Relaxed structures from a DFT study of interstitial H at the coincidence interface of tetragonal MoSi2(110) with Ru(0001)

They can include metastable forms and reference structures, such as a clean host or a free molecule. Learned potentials proposed many of the starting structures, and made any amorphous part.

A periodic cell (HMo42Ru76Si84), relaxed in r2SCAN with the first 40 atoms held:
203
Lattice="11.2827 3.9183 0 2.2264 11.755 0 -0.1415 0.4858 22.0889" pbc="T T T"
Ru 4.517 6.763 18.339
Ru 7.718 11.385 18.328
Ru 2.118 11.882 18.348
Ru 8.414 4.146 18.404
Ru 5.794 4.339 18.433
Ru 3.049 4.601 18.406
Ru 10.044 6.391 18.44
Ru 10.327 11.201 18.42
Ru 9.198 13.716 18.431
Ru 4.152 2.087 18.53
Ru 1.459 2.294 18.458
Ru 1.868 7.049 18.457
Ru 11.603 8.72 18.48
Ru 8.821 8.961 18.473
Ru 7.291 6.722 18.571
Ru 6.128 9.218 18.63
Ru 3.401 9.275 18.559
Ru 4.854 11.588 18.589
Ru 11.992 13.379 18.613
Si 0.218 2.161 20.59
Si 4.746 4.825 20.564
Si 9.343 4.796 20.554
Si 2.537 6.048 20.6
Si 4.74 10 20.601
Si 9.266 10.03 20.606
Si 9.257 12.56 20.561
Mo 2.497 3.477 20.746
Mo 4.809 7.426 20.72
Si 2.464 8.647 20.668
Si 7.117 8.63 20.689
Mo 2.495 11.251 20.725
Mo 6.958 11.342 20.727
Mo 11.532 11.267 20.733
Si 4.717 12.712 20.682
Si 4.84 2.19 20.785
Mo 7.038 3.479 20.784
Si 7.064 5.976 20.786
Mo 9.29 7.379 20.767
Si 11.446 14.008 20.783
Si 11.501 8.676 20.881
Si 3.795 6.254 0.835
Si 6.019 10.165 0.841
Si 3.751 11.456 0.848
Si 8.26 11.466 0.841
Si 1.523 2.325 0.87
Si 6.065 2.337 0.899
Si 3.78 3.63 0.86
Si 8.307 3.627 0.868
Mo 1.534 4.942 0.882
Mo 6.034 4.942 0.887
Mo 10.564 4.929 0.889
Si 8.309 6.243 0.883
Si 1.507 7.542 0.861
Si 10.522 7.534 0.917
Si 6.034 7.551 0.863
Mo 3.776 8.848 0.866
Mo 8.278 8.868 0.87
Si 10.545 10.165 0.857
Mo 6.004 12.779 0.875
Mo 10.533 12.754 0.878
Si 12.808 14.077 0.875
Si 0.39 1.655 3.13
Mo 2.655 2.974 3.137
Mo 7.175 2.972 3.14
Si 4.919 4.285 3.138
Si 9.443 4.283 3.133
Si 2.643 5.58 3.138
Si 7.151 5.578 3.13
Mo 4.903 6.891 3.134
Mo 9.418 6.892 3.142
Si 2.657 8.203 3.118
Si 7.165 8.207 3.118
Si 11.694 8.205 3.136
Si 4.885 9.497 3.121
Si 9.401 9.501 3.124
Mo 2.636 10.806 3.135
Mo 7.148 10.812 3.131
Mo 11.669 10.808 3.133
Si 4.897 12.121 3.133
Si 9.412 12.12 3.129
Si 7.127 13.416 3.135
Si 11.649 13.411 3.124
Si 1.538 2.322 5.406
Si 6.056 2.327 5.403
Si 3.766 3.616 5.408
Si 8.292 3.617 5.398
Mo 1.519 4.927 5.39
Mo 6.036 4.928 5.393
Mo 10.557 4.924 5.395
Si 3.781 6.238 5.388
Si 8.303 6.233 5.397
Si 1.506 7.534 5.381
Si 6.011 7.531 5.387
Si 10.538 7.526 5.399
Mo 3.768 8.845 5.389
Mo 8.284 8.843 5.377
Si 6.031 10.164 5.395
Si 10.555 10.159 5.386
Si 3.752 11.453 5.397
Si 8.26 11.455 5.39
Mo 6.013 12.768 5.393
Mo 10.53 12.766 5.386
Si 12.805 14.076 5.393
Mo 4.89 6.878 7.646
Si 7.179 8.199 7.609
Si 9.383 9.484 7.604
Mo 7.139 10.808 7.636
Mo 11.675 10.796 7.624
Si 11.641 13.399 7.63
Si 0.404 1.653 7.687
Mo 2.646 2.973 7.662
Mo 7.174 2.979 7.654
Si 4.916 4.277 7.666
Si 9.445 4.269 7.685
Si 2.63 5.566 7.689
Si 7.161 5.571 7.669
Mo 9.426 6.866 7.65
Si 2.644 8.19 7.667
Si 11.672 8.181 7.656
Si 4.899 9.495 7.659
Mo 2.644 10.795 7.657
Si 4.897 12.12 7.683
Si 9.396 12.112 7.656
Si 7.123 13.417 7.657
Si 6.067 7.543 9.743
Si 10.485 10.167 9.717
Mo 8.281 8.848 9.841
Mo 10.525 12.726 9.834
Si 8.349 13.97 9.848
Si 12.723 14.026 9.838
Mo 1.465 4.888 9.891
Mo 10.604 4.883 9.891
Mo 6.035 4.957 9.883
Si 10.447 7.572 9.926
Mo 3.785 8.83 9.875
Si 3.788 11.354 9.947
Mo 6.01 12.814 9.894
Si 1.54 2.315 10.023
Si 3.819 3.664 9.953
Si 8.298 6.193 10.023
Si 3.745 6.261 10.018
Si 6.062 10.142 10.028
Si 8.306 3.668 10.053
Si 1.543 7.479 10.061
Si 8.208 11.428 10.056
H 10.405 11.255 11.406
Ru 5.574 2.866 12.012
Ru 11.436 7.038 11.999
Ru 10.275 9.496 12.007
Ru 3.647 12.5 12.031
Ru 2.88 3.052 12.061
Ru 8.733 7.289 12.149
Ru 5.958 7.533 12.143
Ru 2.123 10.251 12.09
Ru 7.229 5.049 12.204
Ru 4.413 5.287 12.164
Ru 3.232 7.727 12.222
Ru 7.517 9.854 12.173
Ru 4.821 10.04 12.158
Ru 11.834 11.938 12.216
Ru 9.084 12.138 12.234
Ru 10.593 14.302 12.189
Ru 9.842 4.864 12.29
Ru 1.763 5.564 12.28
Ru 6.389 12.208 12.276
Ru 4.205 2.107 14.248
Ru 7.3 6.672 14.246
Ru 4.571 6.851 14.25
Ru 11.573 8.703 14.232
Ru 6.093 9.124 14.246
Ru 2.187 11.808 14.244
Ru 1.486 2.319 14.251
Ru 8.457 4.155 14.345
Ru 5.779 4.375 14.279
Ru 3.007 4.558 14.266
Ru 10.053 6.477 14.258
Ru 8.844 8.916 14.262
Ru 3.38 9.342 14.276
Ru 10.39 11.133 14.252
Ru 7.651 11.374 14.337
Ru 4.899 11.605 14.271
Ru 11.962 13.48 14.267
Ru 9.149 13.721 14.262
Ru 1.829 7.088 14.352
Ru 2.899 2.996 16.347
Ru 9.903 4.877 16.292
Ru 4.453 5.24 16.279
Ru 11.784 11.881 16.35
Ru 9.101 12.105 16.281
Ru 3.606 12.485 16.35
Ru 5.6 2.788 16.371
Ru 7.171 5.128 16.387
Ru 1.709 5.48 16.379
Ru 11.469 7.131 16.375
Ru 8.726 7.344 16.352
Ru 5.987 7.556 16.386
Ru 3.275 7.776 16.356
Ru 10.26 9.58 16.378
Ru 7.51 9.774 16.365
Ru 4.794 10.015 16.371
Ru 2.076 10.229 16.38
Ru 6.317 12.282 16.38
Ru 10.645 14.304 16.379

A slab (HMo42Ru76Si84), relaxed in r2SCAN with the first 40 atoms held:
203
Lattice="11.2827 3.9183 0 2.2264 11.755 0 0 0 32.8" pbc="T T F"
Ru 11.174 4.045 12.641
Ru 4.517 6.763 12.632
Ru 7.718 11.385 12.621
Ru 8.414 4.146 12.697
Ru 5.794 4.339 12.726
Ru 3.049 4.601 12.699
Ru 10.044 6.391 12.733
Ru 10.327 11.201 12.713
Ru 9.198 13.716 12.724
Ru 4.152 2.087 12.823
Ru 1.459 2.294 12.751
Ru 1.868 7.049 12.75
Ru 11.603 8.72 12.773
Ru 8.821 8.961 12.766
Ru 7.291 6.722 12.864
Ru 6.128 9.218 12.923
Ru 3.401 9.275 12.852
Ru 4.854 11.588 12.882
Ru 11.992 13.379 12.906
Si 9.343 4.796 14.847
Si 4.746 4.825 14.857
Si 2.537 6.048 14.893
Si 11.501 6.079 14.883
Si 4.74 10 14.894
Si 9.266 10.03 14.899
Si 9.257 12.56 14.854
Si 2.491 0.957 14.975
Mo 2.497 3.477 15.039
Mo 4.809 7.426 15.013
Si 2.464 8.647 14.961
Si 7.117 8.63 14.982
Mo 2.495 11.251 15.018
Mo 6.958 11.342 15.02
Mo 11.532 11.267 15.026
Si 4.84 2.19 15.078
Mo 7.038 3.479 15.077
Si 7.064 5.976 15.079
Mo 9.29 7.379 15.06
Si 11.446 14.008 15.076
Si 11.501 8.676 15.174
H 9.175 13.676 5.511
Ru 1.367 0.731 6.512
Ru 5.606 2.816 6.477
Ru 2.923 2.999 6.508
Ru 9.905 4.86 6.522
Ru 7.192 5.086 6.51
Ru 4.448 5.252 6.518
Ru 1.715 5.473 6.505
Ru 11.453 7.127 6.506
Ru 8.72 7.332 6.51
Ru 5.984 7.542 6.511
Ru 3.258 7.755 6.511
Ru 10.26 9.608 6.51
Ru 7.526 9.812 6.514
Ru 4.797 10.011 6.499
Ru 2.052 10.222 6.513
Ru 11.809 11.866 6.506
Ru 9.076 12.049 6.494
Ru 6.32 12.273 6.51
Ru 10.641 14.354 6.479
Ru 4.21 2.098 8.544
Ru 1.478 2.312 8.541
Ru 11.23 3.955 8.538
Ru 5.771 4.37 8.543
Ru 3.003 4.574 8.53
Ru 10.03 6.459 8.533
Ru 7.293 6.658 8.546
Ru 4.566 6.859 8.536
Ru 1.827 7.06 8.539
Ru 11.568 8.707 8.528
Ru 8.835 8.912 8.542
Ru 6.091 9.12 8.542
Ru 3.372 9.336 8.533
Ru 10.392 11.17 8.531
Ru 7.624 11.382 8.541
Ru 4.908 11.586 8.536
Ru 11.927 13.447 8.549
Ru 9.183 13.671 8.538
Ru 8.476 4.165 8.55
Ru 1.383 0.716 10.648
Ru 2.902 2.998 10.63
Ru 9.895 4.869 10.579
Ru 4.45 5.241 10.569
Ru 8.719 7.34 10.647
Ru 3.258 7.77 10.64
Ru 7.504 9.79 10.648
Ru 11.8 11.869 10.639
Ru 9.088 12.091 10.57
Ru 5.611 2.783 10.658
Ru 7.179 5.114 10.668
Ru 1.713 5.49 10.665
Ru 11.46 7.13 10.671
Ru 5.988 7.553 10.67
Ru 10.257 9.594 10.674
Ru 4.789 10.016 10.659
Ru 2.062 10.215 10.675
Ru 6.318 12.281 10.671
Ru 10.644 14.312 10.661
Si 3.642 4.119 17.243
Si 8.168 4.116 17.249
Si 3.656 6.744 17.22
Si 5.895 8.04 17.247
Si 5.881 10.653 17.226
Si 10.406 10.654 17.243
Si 3.611 11.944 17.231
Si 12.65 11.949 17.246
Si 8.121 11.955 17.226
Mo 3.638 1.513 17.258
Si 1.383 2.814 17.253
Si 5.927 2.826 17.281
Mo 1.396 5.431 17.266
Mo 5.895 5.432 17.272
Mo 10.425 5.418 17.274
Si 8.169 6.733 17.267
Si 10.382 8.024 17.3
Mo 3.637 9.337 17.252
Mo 8.139 9.358 17.257
Mo 10.394 13.243 17.263
Si 12.668 14.566 17.259
Si 4.766 2.152 19.518
Mo 2.519 3.466 19.522
Mo 7.038 3.464 19.525
Si 4.782 4.779 19.523
Si 9.304 4.775 19.517
Si 2.508 6.075 19.526
Si 7.016 6.071 19.516
Si 11.535 6.067 19.514
Mo 4.767 7.384 19.522
Mo 9.281 7.386 19.529
Si 2.518 8.694 19.508
Si 7.03 8.701 19.512
Si 11.555 8.698 19.522
Si 4.749 9.989 19.507
Si 9.264 9.994 19.518
Mo 2.498 11.298 19.521
Mo 7.012 11.305 19.518
Mo 11.532 11.299 19.523
Si 4.759 12.611 19.518
Si 9.277 12.611 19.519
Si 11.513 13.902 19.511
Mo 3.653 1.505 21.779
Si 1.399 2.815 21.781
Si 5.917 2.814 21.782
Si 3.64 4.112 21.783
Si 8.158 4.113 21.785
Mo 1.386 5.424 21.781
Mo 5.903 5.422 21.781
Mo 10.419 5.424 21.779
Si 3.649 6.735 21.783
Si 8.163 6.733 21.787
Si 5.887 8.032 21.779
Si 10.405 8.032 21.785
Mo 3.633 9.342 21.777
Mo 8.149 9.342 21.779
Si 5.895 10.652 21.778
Si 10.413 10.652 21.782
Si 3.618 11.948 21.782
Si 8.134 11.949 21.78
Si 12.654 11.95 21.78
Mo 10.398 13.259 21.779
Si 12.661 14.569 21.779
Mo 2.52 3.464 24.026
Mo 7.038 3.463 24.026
Mo 4.769 7.382 24.026
Mo 9.286 7.382 24.027
Mo 2.498 11.3 24.025
Mo 7.016 11.3 24.025
Mo 11.534 11.3 24.025
Si 4.766 2.147 24.064
Si 4.792 4.779 24.065
Si 9.31 4.779 24.066
Si 2.497 6.066 24.065
Si 7.014 6.066 24.066
Si 11.531 6.066 24.065
Si 2.523 8.698 24.063
Si 7.04 8.698 24.064
Si 11.558 8.698 24.066
Si 4.745 9.984 24.063
Si 9.262 9.985 24.064
Si 4.77 12.616 24.064
Si 9.288 12.616 24.064
Si 11.51 13.902 24.064
Mo 3.655 1.504 26.219
Mo 1.386 5.423 26.22
Mo 5.903 5.422 26.221
Mo 10.421 5.422 26.22
Mo 3.634 9.341 26.218
Mo 8.151 9.341 26.219
Mo 10.399 13.259 26.219
Si 1.421 2.826 26.299
Si 5.939 2.826 26.299
Si 3.62 4.1 26.299
Si 8.137 4.1 26.299
Si 3.669 6.745 26.299
Si 8.187 6.745 26.3
Si 5.868 8.019 26.299
Si 10.385 8.019 26.3
Si 5.917 10.662 26.297
Si 10.435 10.663 26.298
Si 3.599 11.937 26.298
Si 8.116 11.937 26.297
Si 12.633 11.938 26.298
Si 12.683 14.581 26.298

A slab (HMo42Ru76Si84), relaxed in r2SCAN with the first 40 atoms held:
203
Lattice="11.2827 3.9183 0 2.2264 11.755 0 0 0 32.8" pbc="T T F"
Ru 11.174 4.045 12.641
Ru 4.517 6.763 12.632
Ru 7.718 11.385 12.621
Ru 8.414 4.146 12.697
Ru 5.794 4.339 12.726
Ru 3.049 4.601 12.699
Ru 10.044 6.391 12.733
Ru 10.327 11.201 12.713
Ru 9.198 13.716 12.724
Ru 4.152 2.087 12.823
Ru 1.459 2.294 12.751
Ru 1.868 7.049 12.75
Ru 11.603 8.72 12.773
Ru 8.821 8.961 12.766
Ru 7.291 6.722 12.864
Ru 6.128 9.218 12.923
Ru 3.401 9.275 12.852
Ru 4.854 11.588 12.882
Ru 11.992 13.379 12.906
Si 9.343 4.796 14.847
Si 4.746 4.825 14.857
Si 2.537 6.048 14.893
Si 11.501 6.079 14.883
Si 4.74 10 14.894
Si 9.266 10.03 14.899
Si 9.257 12.56 14.854
Si 2.491 0.957 14.975
Mo 2.497 3.477 15.039
Mo 4.809 7.426 15.013
Si 2.464 8.647 14.961
Si 7.117 8.63 14.982
Mo 2.495 11.251 15.018
Mo 6.958 11.342 15.02
Mo 11.532 11.267 15.026
Si 4.84 2.19 15.078
Mo 7.038 3.479 15.077
Si 7.064 5.976 15.079
Mo 9.29 7.379 15.06
Si 11.446 14.008 15.076
Si 11.501 8.676 15.174
H 7.412 8.236 5.458
Ru 1.37 0.731 6.512
Ru 5.633 2.794 6.508
Ru 2.914 2.998 6.504
Ru 9.905 4.866 6.519
Ru 7.186 5.056 6.511
Ru 4.451 5.256 6.515
Ru 1.716 5.477 6.506
Ru 11.454 7.133 6.506
Ru 8.722 7.324 6.487
Ru 5.983 7.533 6.491
Ru 3.254 7.754 6.511
Ru 10.279 9.607 6.508
Ru 7.521 9.816 6.487
Ru 4.779 10.027 6.501
Ru 2.055 10.221 6.511
Ru 11.799 11.877 6.506
Ru 9.08 12.077 6.518
Ru 6.326 12.274 6.511
Ru 10.609 14.333 6.509
Ru 4.208 2.098 8.541
Ru 1.476 2.314 8.54
Ru 11.224 3.958 8.536
Ru 8.477 4.162 8.548
Ru 5.769 4.365 8.542
Ru 3.008 4.573 8.526
Ru 10.035 6.454 8.538
Ru 7.293 6.655 8.54
Ru 4.557 6.856 8.542
Ru 1.83 7.062 8.541
Ru 11.57 8.707 8.528
Ru 8.837 8.915 8.532
Ru 6.089 9.122 8.532
Ru 3.368 9.335 8.533
Ru 10.388 11.173 8.529
Ru 7.627 11.394 8.548
Ru 4.907 11.588 8.538
Ru 11.925 13.449 8.549
Ru 9.182 13.666 8.54
Ru 1.382 0.717 10.647
Ru 2.901 3 10.632
Ru 9.892 4.871 10.582
Ru 4.452 5.241 10.571
Ru 8.722 7.341 10.639
Ru 3.26 7.773 10.642
Ru 7.505 9.791 10.642
Ru 11.799 11.869 10.639
Ru 9.091 12.091 10.577
Ru 5.61 2.781 10.663
Ru 7.18 5.116 10.663
Ru 1.714 5.49 10.664
Ru 11.458 7.132 10.673
Ru 5.984 7.551 10.661
Ru 10.257 9.594 10.671
Ru 4.788 10.015 10.653
Ru 2.064 10.215 10.677
Ru 6.315 12.28 10.672
Ru 10.644 14.312 10.665
Si 3.642 4.119 17.243
Si 8.167 4.115 17.249
Si 3.656 6.744 17.22
Si 5.895 8.04 17.247
Si 5.88 10.653 17.226
Si 10.405 10.654 17.243
Si 3.611 11.944 17.231
Si 12.65 11.949 17.246
Si 8.121 11.955 17.226
Mo 3.638 1.512 17.258
Si 1.383 2.814 17.252
Si 5.926 2.825 17.281
Mo 1.395 5.431 17.266
Mo 5.894 5.432 17.271
Mo 10.424 5.418 17.273
Si 8.169 6.733 17.267
Si 10.382 8.024 17.3
Mo 3.637 9.336 17.252
Mo 8.139 9.357 17.256
Mo 10.394 13.242 17.263
Si 12.668 14.565 17.259
Si 4.765 2.152 19.518
Mo 2.517 3.466 19.522
Mo 7.037 3.463 19.525
Si 4.782 4.778 19.523
Si 9.303 4.774 19.517
Si 2.507 6.074 19.526
Si 7.015 6.071 19.516
Si 11.534 6.066 19.514
Mo 4.766 7.383 19.522
Mo 9.28 7.385 19.529
Si 2.517 8.694 19.508
Si 7.029 8.701 19.512
Si 11.554 8.698 19.522
Si 4.748 9.988 19.507
Si 9.263 9.993 19.518
Mo 2.497 11.298 19.521
Mo 7.011 11.304 19.518
Mo 11.531 11.298 19.522
Si 4.758 12.611 19.518
Si 9.276 12.61 19.519
Si 11.512 13.902 19.511
Mo 3.651 1.504 21.779
Si 1.398 2.814 21.781
Si 5.915 2.814 21.782
Si 3.638 4.112 21.783
Si 8.157 4.112 21.784
Mo 1.384 5.423 21.781
Mo 5.901 5.421 21.781
Mo 10.418 5.423 21.779
Si 3.647 6.735 21.782
Si 8.161 6.733 21.786
Si 5.886 8.031 21.779
Si 10.404 8.032 21.785
Mo 3.632 9.341 21.777
Mo 8.148 9.341 21.779
Si 5.893 10.652 21.778
Si 10.411 10.652 21.781
Si 3.616 11.948 21.782
Si 8.132 11.948 21.779
Si 12.652 11.949 21.779
Mo 10.396 13.259 21.778
Si 12.66 14.569 21.779
Mo 2.518 3.463 24.026
Mo 7.036 3.462 24.026
Mo 4.767 7.381 24.026
Mo 9.284 7.381 24.026
Mo 2.496 11.3 24.024
Mo 7.014 11.3 24.024
Mo 11.532 11.3 24.025
Si 4.764 2.147 24.064
Si 4.79 4.778 24.065
Si 9.308 4.778 24.065
Si 2.495 6.066 24.065
Si 7.012 6.065 24.066
Si 11.529 6.065 24.065
Si 2.521 8.697 24.063
Si 7.038 8.697 24.064
Si 11.556 8.697 24.066
Si 4.743 9.984 24.062
Si 9.26 9.984 24.064
Si 4.768 12.615 24.064
Si 9.286 12.615 24.063
Si 11.508 13.902 24.064
Mo 3.653 1.503 26.219
Mo 1.384 5.422 26.22
Mo 5.901 5.422 26.22
Mo 10.419 5.422 26.22
Mo 3.632 9.341 26.218
Mo 8.149 9.341 26.219
Mo 10.397 13.258 26.219
Si 1.419 2.826 26.299
Si 5.937 2.825 26.299
Si 3.618 4.1 26.299
Si 8.135 4.099 26.299
Si 3.667 6.744 26.298
Si 8.185 6.744 26.3
Si 5.866 8.018 26.298
Si 10.383 8.018 26.299
Si 5.915 10.662 26.297
Si 10.433 10.662 26.298
Si 3.596 11.936 26.297
Si 8.114 11.937 26.297
Si 12.631 11.937 26.297
Si 12.681 14.58 26.298

A slab (HMo42Ru76Si84), relaxed in r2SCAN with the first 40 atoms held:
203
Lattice="11.2827 3.9183 0 2.2264 11.755 0 0 0 32.8" pbc="T T F"
Ru 11.174 4.045 12.641
Ru 4.517 6.763 12.632
Ru 7.718 11.385 12.621
Ru 8.414 4.146 12.697
Ru 5.794 4.339 12.726
Ru 3.049 4.601 12.699
Ru 10.044 6.391 12.733
Ru 10.327 11.201 12.713
Ru 9.198 13.716 12.724
Ru 4.152 2.087 12.823
Ru 1.459 2.294 12.751
Ru 1.868 7.049 12.75
Ru 11.603 8.72 12.773
Ru 8.821 8.961 12.766
Ru 7.291 6.722 12.864
Ru 6.128 9.218 12.923
Ru 3.401 9.275 12.852
Ru 4.854 11.588 12.882
Ru 11.992 13.379 12.906
Si 9.343 4.796 14.847
Si 4.746 4.825 14.857
Si 2.537 6.048 14.893
Si 11.501 6.079 14.883
Si 4.74 10 14.894
Si 9.266 10.03 14.899
Si 9.257 12.56 14.854
Si 2.491 0.957 14.975
Mo 2.497 3.477 15.039
Mo 4.809 7.426 15.013
Si 2.464 8.647 14.961
Si 7.117 8.63 14.982
Mo 2.495 11.251 15.018
Mo 6.958 11.342 15.02
Mo 11.532 11.267 15.026
Si 4.84 2.19 15.078
Mo 7.038 3.479 15.077
Si 7.064 5.976 15.079
Mo 9.29 7.379 15.06
Si 11.446 14.008 15.076
Si 11.501 8.676 15.174
Ru 1.372 0.729 6.511
Ru 5.635 2.796 6.507
Ru 2.915 2.999 6.505
Ru 9.909 4.867 6.518
Ru 7.189 5.072 6.51
Ru 4.447 5.258 6.515
Ru 1.715 5.476 6.504
Ru 11.454 7.127 6.506
Ru 8.716 7.33 6.509
Ru 5.991 7.542 6.51
Ru 3.256 7.749 6.511
Ru 10.263 9.6 6.507
Ru 7.521 9.809 6.509
Ru 4.792 10.016 6.499
Ru 2.057 10.22 6.51
Ru 11.8 11.878 6.505
Ru 9.079 12.08 6.518
Ru 6.333 12.277 6.51
Ru 10.61 14.334 6.508
Ru 4.211 2.101 8.541
Ru 1.479 2.312 8.54
Ru 11.229 3.955 8.535
Ru 8.477 4.163 8.547
Ru 5.771 4.367 8.541
Ru 3.005 4.572 8.527
Ru 10.03 6.458 8.531
Ru 7.293 6.657 8.547
Ru 4.568 6.859 8.534
Ru 1.827 7.06 8.541
Ru 11.568 8.707 8.527
Ru 8.835 8.914 8.539
Ru 6.091 9.121 8.54
Ru 3.371 9.335 8.532
Ru 10.39 11.171 8.528
Ru 7.628 11.384 8.539
Ru 4.909 11.585 8.538
Ru 11.926 13.449 8.547
Ru 9.183 13.671 8.54
Ru 1.383 0.717 10.646
Ru 2.902 2.999 10.631
Ru 9.895 4.87 10.579
Ru 4.45 5.242 10.569
Ru 8.72 7.341 10.645
Ru 3.259 7.77 10.639
Ru 7.504 9.788 10.649
Ru 11.8 11.869 10.638
Ru 9.089 12.091 10.573
Ru 5.611 2.781 10.662
Ru 7.18 5.116 10.667
Ru 1.713 5.49 10.664
Ru 11.46 7.13 10.671
Ru 5.987 7.553 10.669
Ru 10.257 9.593 10.675
Ru 4.789 10.015 10.657
Ru 2.063 10.216 10.676
Ru 6.318 12.281 10.669
Ru 10.644 14.311 10.664
Si 3.641 4.12 17.243
Si 8.167 4.116 17.249
Si 3.655 6.745 17.22
Si 5.895 8.041 17.247
Si 5.88 10.654 17.227
Si 10.404 10.654 17.243
Si 3.61 11.945 17.231
Si 12.649 11.95 17.246
Si 8.12 11.956 17.227
Mo 3.637 1.514 17.257
Si 1.382 2.814 17.253
Si 5.926 2.827 17.281
Mo 1.394 5.432 17.266
Mo 5.893 5.433 17.271
Mo 10.424 5.418 17.272
Si 8.168 6.734 17.267
Si 10.381 8.025 17.301
Mo 3.636 9.337 17.251
Mo 8.138 9.358 17.256
Mo 10.393 13.243 17.263
Si 12.667 14.566 17.259
Si 4.763 2.153 19.518
Mo 2.516 3.468 19.522
Mo 7.036 3.465 19.525
Si 4.78 4.78 19.523
Si 9.301 4.777 19.517
Si 2.505 6.076 19.526
Si 7.013 6.073 19.516
Si 11.532 6.069 19.514
Mo 4.765 7.385 19.521
Mo 9.28 7.384 19.527
Si 2.516 8.696 19.507
Si 7.029 8.703 19.513
Si 11.553 8.7 19.522
Si 4.747 9.99 19.506
Si 9.26 9.995 19.519
Mo 2.496 11.299 19.521
Mo 7.008 11.309 19.516
Mo 11.53 11.3 19.522
Si 4.757 12.613 19.518
Si 9.274 12.612 19.519
Si 11.51 13.903 19.512
Mo 3.65 1.506 21.781
Si 1.395 2.817 21.781
Si 5.913 2.816 21.782
Si 3.636 4.115 21.783
Si 8.154 4.116 21.784
Mo 1.381 5.426 21.781
Mo 5.9 5.424 21.782
Mo 10.415 5.427 21.78
Si 3.645 6.738 21.782
Si 8.159 6.739 21.788
Si 5.883 8.033 21.778
Si 10.398 8.037 21.786
Mo 3.63 9.344 21.778
Mo 8.146 9.344 21.771
Si 5.894 10.652 21.779
Si 10.41 10.655 21.78
Si 8.13 11.947 21.781
Si 3.615 11.95 21.781
Si 12.651 11.952 21.779
Mo 10.393 13.262 21.779
Si 12.657 14.572 21.779
Mo 2.516 3.466 24.025
Mo 7.033 3.466 24.025
Mo 4.761 7.382 24.022
Mo 9.277 7.391 24.034
Mo 2.494 11.304 24.023
Mo 7.015 11.297 24.032
Mo 11.533 11.306 24.021
Si 4.762 2.15 24.061
Si 4.787 4.782 24.066
Si 9.304 4.782 24.062
Si 2.492 6.069 24.067
Si 7.009 6.069 24.07
Si 11.527 6.07 24.062
Si 2.519 8.702 24.065
Si 7.024 8.695 24.061
Si 11.553 8.701 24.068
Si 4.74 9.987 24.065
Si 9.267 9.993 24.061
Si 4.765 12.618 24.061
Si 9.283 12.618 24.067
Si 11.505 13.905 24.065
Mo 3.651 1.507 26.214
Mo 1.379 5.426 26.224
Mo 5.896 5.427 26.224
Mo 10.415 5.426 26.215
Mo 3.631 9.345 26.222
Mo 10.396 13.26 26.223
Si 1.411 2.833 26.294
Si 5.935 2.824 26.294
Si 3.613 4.109 26.294
Si 8.131 4.107 26.294
Si 8.191 6.749 26.313
Si 3.668 6.754 26.303
Si 5.868 8.025 26.294
Si 10.375 8.015 26.312
Mo 8.146 9.345 26.267
Si 5.918 10.672 26.309
Si 10.424 10.663 26.293
Si 3.599 11.937 26.292
Si 8.101 11.939 26.311
Si 12.624 11.934 26.302
Si 12.679 14.579 26.293
H 8.142 9.348 28.017
